Relaxed surfaces of La2MoO5 (P4/m)

Miller indices refer to the conventional cell with roughly a = 12.6 Å, c = 6.0 Å. A slab's termination, or an adsorbate's site, needn't be the most stable one. Unless it was free, the lattice is the bulk crystal's, which may come from another functional.

A (201) slab with O2H added as an adsorbate (HLa32Mo16O82, net moment 3 μB), relaxed in r2SCAN+U with the first 38 atoms held:
131
Lattice="12.62 0 0 0 17.6455 0 0 0 24.5998" pbc="T T F"
O 0.244 4.352 6.427
O 5.031 12.418 6.788
La 11.456 6.385 7.049
O 12.125 8.504 6.993
O 5.797 17.094 7.021
O 4.803 3.488 7.136
O 11.031 12.186 7.082
La 4.89 15.027 7.091
O 1.747 2.103 7.203
La 3.794 0.87 7.604
Mo 0.282 3.097 7.723
La 10.199 9.788 7.682
O 3.168 7.441 7.838
O 8.207 11.486 7.762
Mo 6.348 11.761 7.787
O 3.189 16.379 7.755
O 8.042 2.604 7.856
La 2.953 5.264 7.898
O 9.668 7.51 7.894
O 1.769 11.364 7.9
O 6.924 14.004 7.925
O 9.421 16.171 7.866
Mo 6.318 3.131 8.085
O 5.917 9.959 8.053
Mo 0.024 12.061 8.055
La 9.341 13.8 8.052
La 7.651 17.537 8.373
La 1.325 8.889 8.533
O 11.882 1.833 8.635
O 11.261 4.639 8.673
O 0.632 6.401 8.691
O 0.503 15.319 8.88
O 6.756 6.56 9.012
O 12.035 10.476 9.023
O 5.752 1.584 9.056
O 1.286 3.909 9.171
La 4.933 8.207 9.208
La 11.191 16.857 9.268
O 4.496 14.357 9.33
O 4.353 5.457 9.65
La 3.346 12.098 9.646
O 5.9 12.093 9.644
Mo 0.015 13.725 9.701
O 10.744 14.457 9.708
O 3.085 0.883 9.846
La 9.8 3.014 9.813
Mo 6.305 4.914 9.823
O 3.206 9.715 9.941
Mo 6.421 14.175 9.943
O 9.352 0.751 10.011
La 8.876 7.216 10.022
O 9.553 9.632 9.995
Mo 12.562 5.328 10.12
La 2.642 15.998 10.055
O 6.797 16.076 10.061
O 8.194 13.363 10.307
O 8.191 4.783 10.449
O 1.89 13.655 10.51
La 1.212 1.976 10.802
O 11.235 6.637 10.763
La 7.825 10.993 10.809
O 0.534 17.383 10.769
O 6.911 8.585 10.902
O 0.691 8.772 10.959
O 12.013 3.846 11.103
La 4.801 1.552 11.317
O 1.404 5.903 11.339
La 11.442 10.542 11.286
O 5.765 3.868 11.408
O 12.097 12.785 11.356
O 10.754 16.514 11.622
O 4.468 7.792 11.773
O 4.465 16.782 11.761
O 5.841 14.091 11.991
O 3.026 2.938 12.096
La 3.712 5.295 12.087
Mo 0.032 7.291 12.08
O 3.275 11.762 12.116
La 9.999 14.177 12.059
Mo 6.23 15.984 12.126
O 9.445 2.817 12.196
La 2.758 9.493 12.268
O 9.519 11.639 12.282
Mo 6.337 7.594 12.379
O 1.904 15.726 12.422
Mo 0.011 16.447 12.422
La 9.303 0.394 12.535
O 6.721 0.497 12.515
O 8.301 7.007 12.597
O 8.138 15.804 12.724
La 7.762 4.352 12.875
La 1.433 13.33 12.851
O 11.306 8.689 13.003
O 0.581 2.047 13.069
O 6.849 10.845 13.061
O 5.889 6.023 13.17
O 12.139 14.85 13.24
O 11.935 6.027 13.517
O 1.285 7.928 13.501
O 0.711 10.706 13.512
La 11.329 3.6 13.651
La 4.957 12.682 13.734
O 4.489 1.08 14.015
Mo 0.017 0.459 14.069
O 5.745 16.122 14.124
La 3.355 16.394 14.056
O 2.934 5.028 14.24
Mo 6.26 9.495 14.211
O 3.215 14.017 14.249
O 10.897 1.153 14.262
La 9.835 7.124 14.298
Mo 6.341 0.86 14.357
O 6.781 2.562 14.371
La 2.432 2.732 14.416
O 9.458 4.98 14.364
O 9.437 13.825 14.364
Mo 12.282 9.496 14.467
O 4.565 10.019 14.462
La 8.843 11.703 14.536
O 7.908 0.101 14.882
O 1.664 0.367 14.998
La 7.713 15.171 15.022
La 1.113 6.109 15.085
O 10.914 10.553 15.062
O 6.84 13.046 15.05
O 0.519 3.957 15.177
O 7.68 9.228 15.256
O 12.188 8.113 15.655
O 5.63 0.33 16.162
H 7.293 0.065 17.009
O 6.488 17.167 16.994

A (201) slab with O2H added as an adsorbate (HLa32Mo16O82, net moment 3 μB), relaxed in r2SCAN+U with the first 38 atoms held:
131
Lattice="12.62 0 0 0 17.6455 0 0 0 24.5998" pbc="T T F"
O 0.244 4.352 6.427
O 5.031 12.418 6.788
La 11.456 6.385 7.049
O 12.125 8.504 6.993
O 5.797 17.094 7.021
O 4.803 3.488 7.136
O 11.031 12.186 7.082
La 4.89 15.027 7.091
O 1.747 2.103 7.203
La 3.794 0.87 7.604
Mo 0.282 3.097 7.723
La 10.199 9.788 7.682
O 3.168 7.441 7.838
O 8.207 11.486 7.762
Mo 6.348 11.761 7.787
O 3.189 16.379 7.755
O 8.042 2.604 7.856
La 2.953 5.264 7.898
O 9.668 7.51 7.894
O 1.769 11.364 7.9
O 6.924 14.004 7.925
O 9.421 16.171 7.866
Mo 6.318 3.131 8.085
O 5.917 9.959 8.053
Mo 0.024 12.061 8.055
La 9.341 13.8 8.052
La 7.651 17.537 8.373
La 1.325 8.889 8.533
O 11.882 1.833 8.635
O 11.261 4.639 8.673
O 0.632 6.401 8.691
O 0.503 15.319 8.88
O 6.756 6.56 9.012
O 12.035 10.476 9.023
O 5.752 1.584 9.056
O 1.286 3.909 9.171
La 4.933 8.207 9.208
La 11.191 16.857 9.268
O 4.503 14.363 9.324
O 4.357 5.461 9.645
O 5.903 12.099 9.64
La 3.35 12.094 9.663
Mo 0.012 13.718 9.7
O 10.746 14.458 9.705
La 9.797 3.001 9.818
Mo 6.308 4.915 9.823
O 3.103 0.835 9.872
O 3.211 9.725 9.947
Mo 6.422 14.16 9.93
O 9.344 0.743 9.983
La 8.878 7.215 10.026
O 9.553 9.634 9.997
La 2.598 15.987 10.029
Mo 12.562 5.325 10.12
O 6.802 16.076 10.1
O 8.198 13.364 10.295
O 8.195 4.787 10.448
O 1.882 13.654 10.508
La 1.229 1.974 10.793
O 11.242 6.64 10.769
La 7.822 10.992 10.821
O 0.512 17.382 10.77
O 6.917 8.593 10.902
O 0.696 8.776 10.958
O 12.016 3.842 11.104
O 1.407 5.905 11.333
La 11.443 10.526 11.289
O 12.087 12.776 11.349
La 4.826 1.559 11.353
O 5.768 3.869 11.41
O 10.72 16.504 11.651
O 4.553 16.636 11.714
O 4.476 7.81 11.773
O 5.832 14.004 11.929
O 3.022 2.967 12.059
La 3.716 5.305 12.085
Mo 0.047 7.295 12.083
O 3.283 11.784 12.126
La 10.031 14.15 12.054
Mo 6.206 15.896 12.108
O 9.429 2.804 12.198
La 2.773 9.512 12.285
O 9.523 11.637 12.286
Mo 6.344 7.614 12.387
O 1.925 15.758 12.427
Mo 12.618 16.446 12.426
O 6.699 0.441 12.477
La 9.24 0.4 12.575
O 8.309 7.022 12.607
O 8.017 15.718 12.629
La 7.767 4.37 12.878
La 1.433 13.322 12.861
O 11.317 8.691 13.011
O 0.601 2.019 13.056
O 6.839 10.882 13.06
O 5.893 6.04 13.168
O 12.149 14.835 13.237
O 11.948 6.024 13.516
O 1.303 7.924 13.501
O 0.715 10.709 13.509
La 11.344 3.588 13.644
O 4.401 1.014 13.847
La 4.961 12.769 13.791
O 5.672 15.694 13.999
Mo 0.01 0.452 14.073
La 3.328 16.394 14.102
O 2.952 5.01 14.235
Mo 6.241 9.537 14.212
O 10.901 1.162 14.259
La 9.862 7.113 14.299
O 9.414 13.855 14.342
O 3.143 14.011 14.3
Mo 6.332 0.978 14.358
La 2.473 2.698 14.381
O 6.716 2.684 14.415
O 9.478 4.976 14.355
Mo 12.289 9.498 14.475
O 4.544 10.048 14.459
La 8.84 11.706 14.547
O 7.94 0.007 14.755
O 1.648 0.345 15.017
La 1.133 6.081 15.08
O 10.923 10.561 15.064
O 6.864 13.014 15.112
La 7.701 15.165 15.053
O 0.532 3.94 15.153
O 7.656 9.296 15.267
O 12.198 8.111 15.653
O 5.635 0.217 16.042
H 7.435 17.591 16.513
O 6.62 17.21 16.917

A (201) slab with H2O added as an adsorbate (H2La32Mo16O81, net moment 2 μB), relaxed in r2SCAN+U with the first 38 atoms held:
131
Lattice="12.62 0 0 0 17.6455 0 0 0 24.5998" pbc="T T F"
O 0.244 4.352 6.427
O 5.031 12.418 6.788
La 11.456 6.385 7.049
O 12.125 8.504 6.993
O 5.797 17.094 7.021
O 4.803 3.488 7.136
O 11.031 12.186 7.082
La 4.89 15.027 7.091
O 1.747 2.103 7.203
La 3.794 0.87 7.604
Mo 0.282 3.097 7.723
La 10.199 9.788 7.682
O 3.168 7.441 7.838
O 8.207 11.486 7.762
Mo 6.348 11.761 7.787
O 3.189 16.379 7.755
O 8.042 2.604 7.856
La 2.953 5.264 7.898
O 9.668 7.51 7.894
O 1.769 11.364 7.9
O 6.924 14.004 7.925
O 9.421 16.171 7.866
Mo 6.318 3.131 8.085
O 5.917 9.959 8.053
Mo 0.024 12.061 8.055
La 9.341 13.8 8.052
La 7.651 17.537 8.373
La 1.325 8.889 8.533
O 11.882 1.833 8.635
O 11.261 4.639 8.673
O 0.632 6.401 8.691
O 0.503 15.319 8.88
O 6.756 6.56 9.012
O 12.035 10.476 9.023
O 5.752 1.584 9.056
O 1.286 3.909 9.171
La 4.933 8.207 9.208
La 11.191 16.857 9.268
O 4.498 14.366 9.334
O 4.35 5.47 9.645
La 3.354 12.091 9.643
O 5.902 12.097 9.644
Mo 0.013 13.726 9.701
O 10.741 14.454 9.707
La 9.799 3.041 9.789
Mo 6.309 4.914 9.815
O 3.105 0.88 9.854
O 3.207 9.721 9.942
O 9.354 0.738 9.998
La 8.87 7.213 10.031
O 9.555 9.637 9.997
Mo 6.418 14.177 9.95
La 2.639 16.003 10.047
Mo 12.569 5.329 10.121
O 6.793 16.081 10.101
O 8.193 13.366 10.314
O 8.18 4.785 10.437
O 1.889 13.638 10.5
La 1.227 1.99 10.844
O 11.237 6.637 10.764
La 7.816 10.979 10.81
O 0.535 17.402 10.763
O 6.892 8.598 10.892
O 0.693 8.771 10.953
O 12.029 3.843 11.1
La 4.844 1.571 11.296
O 1.415 5.894 11.339
La 11.442 10.538 11.286
O 5.734 3.887 11.383
O 12.089 12.806 11.369
O 10.745 16.485 11.613
O 4.464 7.786 11.778
O 4.44 16.793 11.81
O 5.843 14.086 12.003
O 9.466 2.813 12.127
O 3.064 2.879 12.13
La 3.723 5.281 12.105
Mo 0.04 7.282 12.075
O 3.282 11.768 12.119
La 9.971 14.158 12.05
Mo 6.213 15.993 12.159
La 2.767 9.482 12.268
O 9.515 11.634 12.279
La 9.278 0.432 12.437
Mo 6.347 7.603 12.386
O 1.868 15.688 12.391
Mo 12.616 16.436 12.392
O 6.735 0.419 12.494
O 8.311 7.091 12.594
La 1.436 13.286 12.837
O 8.138 15.793 12.779
La 7.716 4.252 12.927
O 11.314 8.685 12.997
O 0.579 2.015 13.112
O 6.843 10.849 13.066
O 5.904 6.029 13.167
O 12.11 14.864 13.36
O 11.948 6.019 13.507
O 1.287 7.931 13.497
O 0.716 10.71 13.498
La 11.333 3.561 13.632
La 4.959 12.688 13.742
La 3.299 16.379 14.034
Mo 12.559 0.342 14.079
O 10.84 1.156 14.125
O 6.788 2.526 14.135
O 2.913 5 14.235
Mo 6.242 9.506 14.222
O 5.71 16.133 14.189
O 9.466 4.959 14.346
La 9.842 7.087 14.278
O 3.184 14.006 14.26
Mo 6.293 0.738 14.357
O 4.445 1.03 14.39
La 2.387 2.681 14.445
O 9.47 13.802 14.371
Mo 12.297 9.483 14.456
O 4.548 10.039 14.457
La 8.852 11.675 14.536
H 11.858 15.544 14.715
O 1.625 0.294 14.986
O 10.926 10.551 15.043
La 7.767 15.157 15.025
La 1.11 6.084 15.084
O 6.851 13.063 15.062
O 0.494 3.948 15.207
O 7.65 9.284 15.29
O 7.585 0.055 15.377
O 11.78 16.337 15.378
O 12.223 8.129 15.666
H 12.361 16.17 16.125

A (201) slab with H2O added as an adsorbate (H2La32Mo16O81, net moment 2 μB), relaxed in r2SCAN+U with the first 38 atoms held:
131
Lattice="12.62 0 0 0 17.6455 0 0 0 24.5998" pbc="T T F"
O 0.244 4.352 6.427
O 5.031 12.418 6.788
La 11.456 6.385 7.049
O 12.125 8.504 6.993
O 5.797 17.094 7.021
O 4.803 3.488 7.136
O 11.031 12.186 7.082
La 4.89 15.027 7.091
O 1.747 2.103 7.203
La 3.794 0.87 7.604
Mo 0.282 3.097 7.723
La 10.199 9.788 7.682
O 3.168 7.441 7.838
O 8.207 11.486 7.762
Mo 6.348 11.761 7.787
O 3.189 16.379 7.755
O 8.042 2.604 7.856
La 2.953 5.264 7.898
O 9.668 7.51 7.894
O 1.769 11.364 7.9
O 6.924 14.004 7.925
O 9.421 16.171 7.866
Mo 6.318 3.131 8.085
O 5.917 9.959 8.053
Mo 0.024 12.061 8.055
La 9.341 13.8 8.052
La 7.651 17.537 8.373
La 1.325 8.889 8.533
O 11.882 1.833 8.635
O 11.261 4.639 8.673
O 0.632 6.401 8.691
O 0.503 15.319 8.88
O 6.756 6.56 9.012
O 12.035 10.476 9.023
O 5.752 1.584 9.056
O 1.286 3.909 9.171
La 4.933 8.207 9.208
La 11.191 16.857 9.268
O 4.499 14.366 9.333
O 4.354 5.471 9.642
La 3.348 12.095 9.64
O 5.899 12.098 9.643
Mo 0.01 13.721 9.697
O 10.74 14.456 9.71
O 3.107 0.881 9.85
La 9.801 3.037 9.796
Mo 6.313 4.914 9.815
O 3.206 9.719 9.936
Mo 6.421 14.179 9.947
O 9.344 0.744 10.002
La 8.865 7.216 10.034
O 9.544 9.632 9.997
La 2.635 15.996 10.047
Mo 12.571 5.33 10.124
O 6.793 16.086 10.104
O 8.191 13.364 10.313
O 8.181 4.78 10.447
O 1.882 13.644 10.5
La 1.234 1.975 10.808
O 11.232 6.63 10.781
La 7.807 10.983 10.813
O 0.532 17.388 10.76
O 6.887 8.598 10.907
O 0.687 8.765 10.954
O 12.033 3.844 11.101
La 4.845 1.569 11.299
O 1.424 5.893 11.332
La 11.426 10.519 11.289
O 12.082 12.764 11.345
O 5.73 3.882 11.38
O 10.741 16.509 11.607
O 4.463 7.792 11.783
O 4.44 16.803 11.812
O 5.84 14.094 11.995
O 9.48 2.792 12.144
O 3.061 2.884 12.127
La 3.729 5.294 12.088
Mo 0.047 7.279 12.076
O 3.27 11.773 12.105
La 9.991 14.169 12.059
Mo 6.207 16.003 12.161
La 2.766 9.487 12.26
O 9.501 11.626 12.287
La 9.283 0.421 12.447
Mo 6.349 7.618 12.413
O 1.883 15.7 12.393
Mo 12.619 16.434 12.403
O 6.736 0.426 12.506
O 8.296 7.107 12.612
La 1.408 13.305 12.837
O 8.133 15.801 12.787
La 7.704 4.23 12.931
O 11.33 8.664 13.011
O 0.585 2.018 13.072
O 6.807 10.842 13.07
O 5.903 6.031 13.16
O 12.12 14.833 13.221
O 11.981 6.001 13.524
O 1.297 7.931 13.494
O 0.688 10.731 13.525
La 11.333 3.577 13.638
La 4.936 12.714 13.714
Mo 12.607 0.434 14.054
O 6.764 2.522 14.149
La 3.276 16.378 14.052
O 10.857 1.11 14.223
O 2.944 5.008 14.239
Mo 6.164 9.546 14.249
O 5.693 16.135 14.187
O 9.474 4.896 14.315
La 9.866 7.041 14.274
O 3.175 14.013 14.257
Mo 6.28 0.731 14.368
O 4.431 1.028 14.398
La 2.431 2.711 14.442
O 4.452 10.027 14.399
O 9.449 13.801 14.378
Mo 12.31 9.476 14.464
La 8.834 11.682 14.533
O 1.602 0.318 15.028
La 7.737 15.147 15.025
La 1.139 6.089 15.09
O 10.857 10.449 15.07
O 6.825 13.064 15.051
O 0.531 3.938 15.189
O 7.557 0.05 15.403
O 7.501 9.431 15.426
O 12.352 8.182 15.734
H 8.725 8.669 16.45
O 9.483 8.071 16.636
H 10.265 8.641 16.717

A (201) slab with H2O added as an adsorbate (H2La32Mo16O81, net moment 2 μB), relaxed in r2SCAN+U with the first 38 atoms held:
131
Lattice="12.62 0 0 0 17.6455 0 0 0 24.5998" pbc="T T F"
O 0.244 4.352 6.427
O 5.031 12.418 6.788
La 11.456 6.385 7.049
O 12.125 8.504 6.993
O 5.797 17.094 7.021
O 4.803 3.488 7.136
O 11.031 12.186 7.082
La 4.89 15.027 7.091
O 1.747 2.103 7.203
La 3.794 0.87 7.604
Mo 0.282 3.097 7.723
La 10.199 9.788 7.682
O 3.168 7.441 7.838
O 8.207 11.486 7.762
Mo 6.348 11.761 7.787
O 3.189 16.379 7.755
O 8.042 2.604 7.856
La 2.953 5.264 7.898
O 9.668 7.51 7.894
O 1.769 11.364 7.9
O 6.924 14.004 7.925
O 9.421 16.171 7.866
Mo 6.318 3.131 8.085
O 5.917 9.959 8.053
Mo 0.024 12.061 8.055
La 9.341 13.8 8.052
La 7.651 17.537 8.373
La 1.325 8.889 8.533
O 11.882 1.833 8.635
O 11.261 4.639 8.673
O 0.632 6.401 8.691
O 0.503 15.319 8.88
O 6.756 6.56 9.012
O 12.035 10.476 9.023
O 5.752 1.584 9.056
O 1.286 3.909 9.171
La 4.933 8.207 9.208
La 11.191 16.857 9.268
O 4.5 14.369 9.336
O 4.351 5.47 9.643
La 3.349 12.094 9.642
O 5.9 12.1 9.643
Mo 0.013 13.723 9.699
O 10.743 14.455 9.707
La 9.802 3.039 9.803
Mo 6.31 4.915 9.814
O 3.104 0.885 9.851
O 3.205 9.719 9.94
O 9.344 0.752 10.009
La 8.871 7.216 10.027
O 9.551 9.629 9.991
Mo 6.422 14.181 9.954
Mo 12.569 5.33 10.123
La 2.64 15.998 10.053
O 6.797 16.085 10.115
O 8.194 13.367 10.311
O 8.18 4.777 10.444
O 1.889 13.647 10.504
La 1.226 1.975 10.813
O 11.232 6.635 10.763
La 7.818 10.984 10.803
O 0.534 17.387 10.76
O 6.891 8.595 10.883
O 0.693 8.759 10.954
O 12.025 3.848 11.102
La 4.842 1.577 11.295
O 1.418 5.892 11.338
La 11.436 10.53 11.287
O 5.729 3.892 11.38
O 12.091 12.777 11.351
O 10.743 16.512 11.603
O 4.46 7.783 11.769
O 4.447 16.814 11.825
O 5.854 14.11 12.016
O 3.053 2.887 12.131
La 3.722 5.291 12.094
Mo 0.035 7.275 12.07
O 3.277 11.762 12.111
La 9.99 14.169 12.061
O 9.481 2.813 12.169
Mo 6.224 16.018 12.18
La 2.762 9.484 12.263
O 9.514 11.623 12.271
Mo 6.342 7.603 12.374
O 1.885 15.709 12.4
Mo 12.617 16.441 12.406
La 9.289 0.419 12.456
O 6.738 0.457 12.505
O 8.308 7.095 12.595
La 1.422 13.311 12.841
O 8.146 15.831 12.8
La 7.704 4.259 12.931
O 11.312 8.669 12.996
O 0.563 2.043 13.077
O 6.838 10.835 13.054
O 5.902 6.031 13.16
O 12.126 14.844 13.23
O 11.94 6.016 13.515
O 1.286 7.921 13.495
O 0.714 10.703 13.508
La 11.314 3.608 13.648
La 4.954 12.673 13.726
Mo 12.603 0.449 14.053
O 6.711 2.575 14.135
La 3.295 16.38 14.052
O 2.923 5.014 14.24
Mo 6.242 9.493 14.211
O 3.203 14.013 14.247
O 5.716 16.194 14.209
O 10.849 1.11 14.255
La 9.816 7.117 14.289
O 9.442 13.779 14.349
Mo 6.265 0.773 14.361
O 4.419 1.051 14.407
La 2.418 2.723 14.444
O 9.453 4.979 14.361
Mo 12.299 9.471 14.454
O 4.546 10.02 14.452
La 8.846 11.66 14.529
O 1.596 0.324 15.023
O 10.904 10.511 15.032
La 1.109 6.1 15.086
O 6.835 13.02 15.063
La 7.746 15.113 15.053
O 0.504 3.951 15.195
O 7.657 9.229 15.262
O 7.576 0.174 15.411
O 12.235 8.121 15.674
H 8.695 17.22 16.631
O 9.044 16.384 17.018
H 9.989 16.502 17.14

A (201) slab with H2O added as an adsorbate (H2La32Mo16O81, net moment 2 μB), relaxed in r2SCAN+U with the first 38 atoms held:
131
Lattice="12.62 0 0 0 17.6455 0 0 0 24.5998" pbc="T T F"
O 0.244 4.352 6.427
O 5.031 12.418 6.788
La 11.456 6.385 7.049
O 12.125 8.504 6.993
O 5.797 17.094 7.021
O 4.803 3.488 7.136
O 11.031 12.186 7.082
La 4.89 15.027 7.091
O 1.747 2.103 7.203
La 3.794 0.87 7.604
Mo 0.282 3.097 7.723
La 10.199 9.788 7.682
O 3.168 7.441 7.838
O 8.207 11.486 7.762
Mo 6.348 11.761 7.787
O 3.189 16.379 7.755
O 8.042 2.604 7.856
La 2.953 5.264 7.898
O 9.668 7.51 7.894
O 1.769 11.364 7.9
O 6.924 14.004 7.925
O 9.421 16.171 7.866
Mo 6.318 3.131 8.085
O 5.917 9.959 8.053
Mo 0.024 12.061 8.055
La 9.341 13.8 8.052
La 7.651 17.537 8.373
La 1.325 8.889 8.533
O 11.882 1.833 8.635
O 11.261 4.639 8.673
O 0.632 6.401 8.691
O 0.503 15.319 8.88
O 6.756 6.56 9.012
O 12.035 10.476 9.023
O 5.752 1.584 9.056
O 1.286 3.909 9.171
La 4.933 8.207 9.208
La 11.191 16.857 9.268
O 4.498 14.363 9.335
O 4.356 5.466 9.636
La 3.352 12.091 9.648
O 5.899 12.097 9.644
Mo 0.013 13.723 9.701
O 10.742 14.459 9.709
La 9.805 3.041 9.804
Mo 6.318 4.912 9.814
O 3.105 0.882 9.852
O 3.203 9.72 9.939
Mo 6.422 14.178 9.95
O 9.344 0.752 10.013
La 8.869 7.218 10.028
O 9.54 9.642 9.995
Mo 12.565 5.333 10.123
La 2.639 15.999 10.051
O 6.793 16.084 10.103
O 8.191 13.364 10.312
O 8.185 4.778 10.44
O 1.889 13.635 10.511
O 11.227 6.641 10.748
La 1.225 1.975 10.818
La 7.804 10.985 10.823
O 0.537 17.385 10.754
O 6.885 8.596 10.892
O 0.684 8.772 10.952
O 12.028 3.851 11.102
La 4.844 1.573 11.299
O 1.404 5.907 11.347
La 11.43 10.536 11.283
O 5.737 3.889 11.382
O 12.084 12.781 11.352
O 10.743 16.52 11.611
O 4.458 7.776 11.767
O 4.445 16.807 11.813
O 5.848 14.098 12.006
O 3.057 2.888 12.122
La 3.715 5.279 12.067
Mo 0.012 7.284 12.079
O 3.3 11.746 12.146
La 9.995 14.18 12.062
O 9.49 2.821 12.166
Mo 6.216 16.01 12.163
La 2.746 9.468 12.254
O 9.494 11.634 12.29
Mo 6.342 7.59 12.378
O 1.888 15.707 12.396
Mo 0.002 16.447 12.405
O 6.742 0.436 12.5
La 9.295 0.439 12.463
O 8.295 7.071 12.585
La 1.416 13.307 12.848
O 8.139 15.813 12.789
La 7.718 4.258 12.939
O 11.289 8.695 12.995
O 0.575 2.058 13.08
O 6.787 10.845 13.096
O 5.883 6.029 13.181
O 12.129 14.848 13.228
O 11.926 6.041 13.513
O 1.256 7.953 13.49
O 0.705 10.717 13.492
La 11.337 3.635 13.663
La 4.963 12.717 13.726
La 3.284 16.391 14.05
Mo 12.612 0.462 14.05
O 6.787 2.536 14.15
O 10.865 1.133 14.238
O 2.976 5.025 14.229
Mo 6.291 9.444 14.236
O 5.701 16.141 14.189
La 9.808 7.131 14.304
O 3.193 14.016 14.252
Mo 6.291 0.748 14.363
O 4.443 1.044 14.386
O 9.455 4.987 14.367
Mo 12.278 9.498 14.45
O 9.449 13.811 14.371
La 2.427 2.746 14.451
La 8.85 11.689 14.54
O 4.56 9.741 14.589
O 1.608 0.343 15.019
O 10.92 10.577 15.043
La 7.745 15.158 15.029
La 1.146 6.165 15.115
O 6.839 13.063 15.07
O 0.542 3.985 15.184
H 3.934 6.652 15.236
O 7.766 9.149 15.204
O 7.578 0.06 15.385
H 3.812 8.18 15.5
O 12.181 8.136 15.653
O 3.498 7.309 15.805

A (201) slab with H2O added as an adsorbate (H2La32Mo16O81, net moment 2 μB), relaxed in r2SCAN+U with the first 38 atoms held:
131
Lattice="12.62 0 0 0 17.6455 0 0 0 24.5998" pbc="T T F"
O 0.244 4.352 6.427
O 5.031 12.418 6.788
La 11.456 6.385 7.049
O 12.125 8.504 6.993
O 5.797 17.094 7.021
O 4.803 3.488 7.136
O 11.031 12.186 7.082
La 4.89 15.027 7.091
O 1.747 2.103 7.203
La 3.794 0.87 7.604
Mo 0.282 3.097 7.723
La 10.199 9.788 7.682
O 3.168 7.441 7.838
O 8.207 11.486 7.762
Mo 6.348 11.761 7.787
O 3.189 16.379 7.755
O 8.042 2.604 7.856
La 2.953 5.264 7.898
O 9.668 7.51 7.894
O 1.769 11.364 7.9
O 6.924 14.004 7.925
O 9.421 16.171 7.866
Mo 6.318 3.131 8.085
O 5.917 9.959 8.053
Mo 0.024 12.061 8.055
La 9.341 13.8 8.052
La 7.651 17.537 8.373
La 1.325 8.889 8.533
O 11.882 1.833 8.635
O 11.261 4.639 8.673
O 0.632 6.401 8.691
O 0.503 15.319 8.88
O 6.756 6.56 9.012
O 12.035 10.476 9.023
O 5.752 1.584 9.056
O 1.286 3.909 9.171
La 4.933 8.207 9.208
La 11.191 16.857 9.268
O 4.495 14.367 9.335
O 4.352 5.467 9.642
La 3.357 12.085 9.636
O 5.9 12.097 9.642
Mo 0.016 13.727 9.705
O 10.739 14.459 9.701
La 9.8 3.037 9.78
Mo 6.309 4.912 9.813
O 3.106 0.869 9.855
O 3.208 9.719 9.937
Mo 6.413 14.176 9.949
O 9.369 0.718 9.999
La 8.87 7.208 10.028
O 9.558 9.637 9.994
La 2.639 16.004 10.05
Mo 12.57 5.331 10.122
O 6.788 16.079 10.099
O 8.19 13.362 10.31
O 8.183 4.787 10.429
O 1.894 13.629 10.5
O 11.236 6.641 10.757
La 7.811 10.963 10.804
O 0.526 17.434 10.779
La 1.228 2.008 10.859
O 6.892 8.596 10.886
O 0.695 8.771 10.95
O 12.024 3.846 11.096
La 4.843 1.56 11.299
O 1.416 5.893 11.339
La 11.446 10.543 11.284
O 5.738 3.877 11.377
O 12.084 12.835 11.381
O 10.763 16.449 11.647
O 4.467 7.782 11.772
O 4.418 16.769 11.815
O 5.845 14.068 12
La 9.918 14.135 12.018
O 9.451 2.81 12.1
O 3.074 2.876 12.125
La 3.726 5.275 12.105
Mo 0.035 7.28 12.07
O 3.289 11.755 12.116
Mo 6.204 15.98 12.159
La 2.769 9.464 12.263
O 9.51 11.626 12.264
La 9.281 0.436 12.445
Mo 6.352 7.596 12.382
O 1.813 15.652 12.412
Mo -0.001 16.453 12.393
O 6.729 0.399 12.487
O 8.314 7.096 12.59
La 1.471 13.225 12.841
O 8.129 15.78 12.767
La 7.722 4.244 12.92
O 11.314 8.686 12.988
O 0.568 2.006 13.111
O 6.85 10.839 13.066
O 5.91 6.024 13.161
O 11.948 6.024 13.502
O 1.281 7.937 13.494
O 0.723 10.71 13.477
O 12.07 14.782 13.451
La 11.34 3.542 13.624
La 4.981 12.676 13.747
La 3.293 16.366 14.046
Mo 12.545 0.275 14.104
O 10.838 1.198 14.061
O 6.828 2.5 14.127
O 2.911 5.016 14.225
Mo 6.25 9.495 14.222
O 3.197 13.98 14.241
O 5.712 16.107 14.188
O 9.463 4.958 14.341
La 9.846 7.08 14.277
O 9.464 13.789 14.343
Mo 6.307 0.722 14.355
O 4.472 1.02 14.386
La 2.373 2.663 14.438
Mo 12.304 9.478 14.445
H 11.817 15.08 14.355
O 4.557 10.03 14.461
La 8.859 11.663 14.533
O 1.697 0.339 14.89
O 10.938 10.559 15.022
La 7.774 15.147 15.021
La 1.113 6.078 15.08
O 6.863 13.048 15.07
O 0.494 3.948 15.207
O 7.659 9.269 15.286
O 7.598 0.03 15.376
O 11.85 16.541 15.389
O 12.225 8.134 15.661
H 11.672 16.871 16.274
